Relaxed surfaces of La3Pt4Zn4 (Immm)

Miller indices refer to the conventional cell with roughly a = 4.2 Å, b = 7.6 Å, c = 14.5 Å. A slab's termination, or an adsorbate's site, needn't be the most stable one. Unless it was free, the lattice is the bulk crystal's, which may come from another functional.

A (101) slab (18 La, 24 Pt and 24 Zn atoms), relaxed in r2SCAN+rVV10:
66
Lattice="8.3568 0 0 -1.7284 13.3279 0 0 0 27.5508" pbc="T T F"
La -1.499 13.235 8.209
La 3.279 2.798 8.498
La 6.287 9.156 8.498
Pt 1.064 11.961 8.763
Pt 6.105 5.17 8.864
Zn 6.518 2.6 9.017
Zn 3.355 13.321 9.045
Zn -0.006 6.515 9.092
Zn 1.332 9.345 9.092
Pt 5.184 11.607 9.75
Pt 0.59 2.198 9.759
Pt 1.783 4.843 9.916
Pt 3.785 8.967 9.889
Zn 2.404 0.484 10.528
Zn 5.488 7.077 10.521
Zn -0.693 11.147 10.528
Zn 4.287 4.681 10.602
Pt -0.439 8.447 10.739
Pt 4.694 1.923 10.799
La 7.376 4.594 11.271
La 2.404 11.29 11.252
La 7.385 0.486 11.822
La 2.312 7.158 11.799
La 2.179 3.051 12.336
La 5.512 9.712 12.365
Pt 4.975 5.902 12.742
Pt -0.064 12.488 12.654
Zn 4.059 0.551 12.967
Zn 5.297 3.118 13.048
Zn 7.376 7.251 13.027
Zn 0.246 9.75 12.991
Pt 7.804 2.726 13.781
Pt 0.804 5.461 13.77
Pt 2.745 9.398 13.776
Pt 4.135 12.117 13.775
Zn 1.233 0.936 14.524
Zn 3.312 5.069 14.502
Zn 4.549 7.636 14.584
Zn 6.634 11.765 14.56
Pt 3.633 2.285 14.809
Pt 6.944 9.027 14.897
La 6.429 5.136 15.215
La 1.368 11.803 15.186
La 1.223 7.701 15.729
La 6.296 1.029 15.752
La 1.232 3.593 16.28
La 4.476 10.225 16.299
Pt 3.914 6.264 16.751
Pt -1.038 13.068 16.812
Zn 4.321 3.506 16.949
Zn 3.12 1.11 17.03
Zn 6.205 7.703 17.023
Zn -0.784 10.368 17.023
Pt 6.825 3.344 17.635
Pt 3.095 12.548 17.661
Pt -0.338 5.989 17.792
Pt 1.696 9.908 17.801
Zn 0.258 1.672 18.459
Zn 2.091 5.587 18.534
Zn 3.525 8.194 18.506
Zn 5.548 12.17 18.459
Pt 2.504 3.017 18.687
Pt 5.816 9.554 18.788
La 5.33 5.39 19.053
La 0.593 12.359 19.052
La 0.022 8.28 19.342

A (112) slab (12 La, 16 Pt and 16 Zn atoms), relaxed in r2SCAN+rVV10 with the first 17 atoms held:
44
Lattice="8.3568 0 0 2.2933 8.1973 0 0 0 28.2324" pbc="T T F"
Pt 3.617 5.489 11.758
Zn 1.262 4.07 12.054
La 9.546 7.209 12.372
Pt 5.841 1.819 12.509
Zn 4.286 7.643 13.033
La 6.315 4.734 13.165
Zn 8.343 1.826 13.296
Pt 6.789 7.65 13.82
La 3.083 2.26 13.957
Zn 3.011 5.399 14.275
Pt 9.013 3.98 14.571
Pt 2.596 7.856 14.985
Zn 8.598 6.437 15.281
La 6.232 1.379 15.599
Pt 4.82 4.186 15.737
Zn 0.972 1.813 16.26
La 5.294 7.102 16.392
Zn 4.909 0.395 7.93
Pt 5.048 7.214 8.405
Pt 4.489 2.808 8.725
Zn 2.279 1.521 8.753
La 2.328 4.905 9.114
Pt 9.052 7.529 9.416
Zn 5.472 5.026 9.648
La 7.234 2.304 10.011
Zn 3.192 7.746 10.026
Pt 7.887 5.202 10.546
La 6.325 7.936 10.765
Zn 4.01 3.018 11.14
Pt 1.633 1.663 11.274
Zn 7.357 4.15 16.54
Pt 3.514 1.832 17.071
La 2.159 4.624 17.106
Zn 10.337 7.729 17.442
Pt 8.018 6.276 17.89
Pt 7.561 1.889 18.37
Zn 5.289 0.61 18.553
La 5.309 3.794 18.867
Pt 3.797 6.626 19.008
La 1.948 1.335 19.376
Zn 8.365 4.05 19.391
Zn 6.221 6.869 19.618
Pt 2.474 4.279 19.942
La 9.509 6.941 20.23
